Relaxed structures from a DFT study of CH3C adsorbed on Mo/N-terminated β-Mo2N(001)

They can include metastable forms and reference structures, such as a clean host or a free molecule. Learned potentials proposed many of the starting structures, and made any amorphous part.

A slab (C2H3Mo72N36), relaxed in rev-vdW-DF2 with the first 72 atoms held:
113
Lattice="12.0037 0 0 -3.0009 9.0027 0 0 0 27.5" pbc="T T F"
Mo 1.511 1.5 6
Mo 7.512 1.5 6
Mo -1.49 4.501 6
Mo 4.511 4.501 6
Mo 1.51 7.502 6
Mo 7.512 7.502 6
N 0.01 0 6.094
N 6.012 0 6.094
N 3.011 3.001 6.094
N 9.013 3.001 6.094
N 0.01 6.002 6.094
N 6.012 6.002 6.094
Mo 4.511 1.5 6.189
Mo 10.513 1.5 6.189
Mo 1.511 4.501 6.189
Mo 7.512 4.501 6.189
Mo -1.49 7.502 6.189
Mo 4.511 7.502 6.189
Mo 3.011 0 7.997
Mo 9.013 0 7.997
Mo 0.01 3.001 7.997
Mo 6.012 3.001 7.997
Mo 3.011 6.002 7.997
Mo 9.013 6.002 7.997
N 1.511 1.5 8.091
N 7.512 1.5 8.091
N -1.49 4.501 8.091
N 4.511 4.501 8.091
N 1.51 7.502 8.091
N 7.512 7.502 8.091
Mo 0.01 0 8.185
Mo 6.012 0 8.185
Mo 3.011 3.001 8.185
Mo 9.013 3.001 8.185
Mo 0.01 6.002 8.185
Mo 6.012 6.002 8.185
Mo 4.511 1.5 9.993
Mo 10.513 1.5 9.993
Mo 1.511 4.501 9.993
Mo 7.512 4.501 9.993
Mo -1.49 7.502 9.993
Mo 4.511 7.502 9.993
N 3.011 0 10.088
N 9.013 0 10.088
N 0.01 3.001 10.088
N 6.012 3.001 10.088
N 3.011 6.002 10.088
N 9.013 6.002 10.088
Mo 1.511 1.5 10.182
Mo 7.512 1.5 10.182
Mo -1.49 4.501 10.182
Mo 4.511 4.501 10.182
Mo 1.51 7.502 10.182
Mo 7.512 7.502 10.182
Mo 0.01 0 11.99
Mo 6.012 0 11.99
Mo 3.011 3.001 11.99
Mo 9.013 3.001 11.99
Mo 0.01 6.002 11.99
Mo 6.012 6.002 11.99
N 4.511 1.5 12.084
N 10.513 1.5 12.084
N 1.511 4.501 12.084
N 7.512 4.501 12.084
N -1.49 7.502 12.084
N 4.511 7.502 12.084
Mo 3.011 0 12.178
Mo 9.013 0 12.178
Mo 0.01 3.001 12.178
Mo 6.012 3.001 12.178
Mo 3.011 6.002 12.178
Mo 9.013 6.002 12.178
N 0.01 0.008 14.058
N 2.999 3.011 14.084
N 9.012 2.993 14.058
N -0.005 6.023 14.052
N 6.027 5.98 14.051
N 3.023 8.992 14.082
Mo 1.512 1.508 14.174
Mo 4.51 1.5 14.187
Mo 7.511 1.492 14.174
Mo -1.503 4.509 14.153
Mo 1.499 4.525 14.243
Mo 4.514 4.485 14.168
Mo 7.567 4.543 14.245
Mo -1.546 7.46 14.243
Mo 1.51 7.518 14.169
Mo 4.522 7.479 14.242
Mo 7.525 7.494 14.153
Mo 10.513 1.5 14.274
Mo 0.02 3.024 15.992
Mo 0.013 5.995 16.049
Mo 3.01 6.001 15.99
Mo 6.009 6.011 16.049
Mo 9.012 6.002 15.996
Mo 6.002 8.979 15.992
Mo 3.101 0.101 16.068
Mo 5.898 0.106 16.087
Mo 3.126 2.895 16.087
Mo 5.921 2.901 16.069
Mo 9.017 3.007 16.058
Mo -2.995 8.998 16.058
N 1.457 1.514 16.321
N 7.567 1.487 16.319
N -1.5 4.515 16.332
N 4.516 4.545 16.321
N 1.508 7.46 16.323
N 7.523 7.489 16.332
C 4.511 1.498 17.122
C 4.508 1.533 18.657
H 4.505 0.519 19.097
H 3.62 2.056 19.06
H 5.394 2.056 19.063

A slab (C2H3Mo72N36), relaxed in rev-vdW-DF2 with the first 72 atoms held:
113
Lattice="12.0037 0 0 -3.0009 9.0027 0 0 0 27.5" pbc="T T F"
Mo 1.511 1.5 6
Mo 7.512 1.5 6
Mo -1.49 4.501 6
Mo 4.511 4.501 6
Mo 1.51 7.502 6
Mo 7.512 7.502 6
N 0.01 0 6.094
N 6.012 0 6.094
N 3.011 3.001 6.094
N 9.013 3.001 6.094
N 0.01 6.002 6.094
N 6.012 6.002 6.094
Mo 4.511 1.5 6.189
Mo 10.513 1.5 6.189
Mo 1.511 4.501 6.189
Mo 7.512 4.501 6.189
Mo -1.49 7.502 6.189
Mo 4.511 7.502 6.189
Mo 3.011 0 7.997
Mo 9.013 0 7.997
Mo 0.01 3.001 7.997
Mo 6.012 3.001 7.997
Mo 3.011 6.002 7.997
Mo 9.013 6.002 7.997
N 1.511 1.5 8.091
N 7.512 1.5 8.091
N -1.49 4.501 8.091
N 4.511 4.501 8.091
N 1.51 7.502 8.091
N 7.512 7.502 8.091
Mo 0.01 0 8.185
Mo 6.012 0 8.185
Mo 3.011 3.001 8.185
Mo 9.013 3.001 8.185
Mo 0.01 6.002 8.185
Mo 6.012 6.002 8.185
Mo 4.511 1.5 9.993
Mo 10.513 1.5 9.993
Mo 1.511 4.501 9.993
Mo 7.512 4.501 9.993
Mo -1.49 7.502 9.993
Mo 4.511 7.502 9.993
N 3.011 0 10.088
N 9.013 0 10.088
N 0.01 3.001 10.088
N 6.012 3.001 10.088
N 3.011 6.002 10.088
N 9.013 6.002 10.088
Mo 1.511 1.5 10.182
Mo 7.512 1.5 10.182
Mo -1.49 4.501 10.182
Mo 4.511 4.501 10.182
Mo 1.51 7.502 10.182
Mo 7.512 7.502 10.182
Mo 0.01 0 11.99
Mo 6.012 0 11.99
Mo 3.011 3.001 11.99
Mo 9.013 3.001 11.99
Mo 0.01 6.002 11.99
Mo 6.012 6.002 11.99
N 4.511 1.5 12.084
N 10.513 1.5 12.084
N 1.511 4.501 12.084
N 7.512 4.501 12.084
N -1.49 7.502 12.084
N 4.511 7.502 12.084
Mo 3.011 0 12.178
Mo 9.013 0 12.178
Mo 0.01 3.001 12.178
Mo 6.012 3.001 12.178
Mo 3.011 6.002 12.178
Mo 9.013 6.002 12.178
N 11.999 0.009 14.071
N 3.022 2.972 14.054
N 8.994 3.021 14.055
N 0.021 5.99 14.069
N 6.011 6.006 14.06
N 3.006 8.993 14.06
Mo 1.506 1.491 14.176
Mo 7.498 1.509 14.157
Mo 10.504 1.527 14.244
Mo -1.506 4.531 14.162
Mo 1.523 4.475 14.243
Mo 4.523 4.492 14.152
Mo -1.513 7.48 14.175
Mo 1.515 7.49 14.178
Mo 7.527 7.497 14.171
Mo 4.566 1.541 14.252
Mo 7.469 4.472 14.255
Mo 4.506 7.5 14.272
Mo 9.025 0.026 15.991
Mo 0.018 3.001 15.992
Mo 6.014 3.003 15.991
Mo 3.002 5.986 15.996
Mo 6.036 0.017 16.059
Mo 3.021 3.027 16.051
Mo 9.023 2.988 16.05
Mo 5.999 6.003 16.059
Mo -0.121 6.07 16.069
Mo 9.117 6.116 16.094
Mo -2.912 8.879 16.072
Mo -0.04 8.94 16.091
N 7.509 1.518 16.342
N 1.506 1.55 16.314
N 4.527 4.492 16.339
N 10.505 4.452 16.321
N 1.571 7.48 16.311
N 7.449 7.512 16.321
C -1.419 7.571 17.061
H -0.03 8.944 18.156
C -0.852 8.132 18.348
H -0.308 7.401 18.968
H -1.576 8.682 18.969
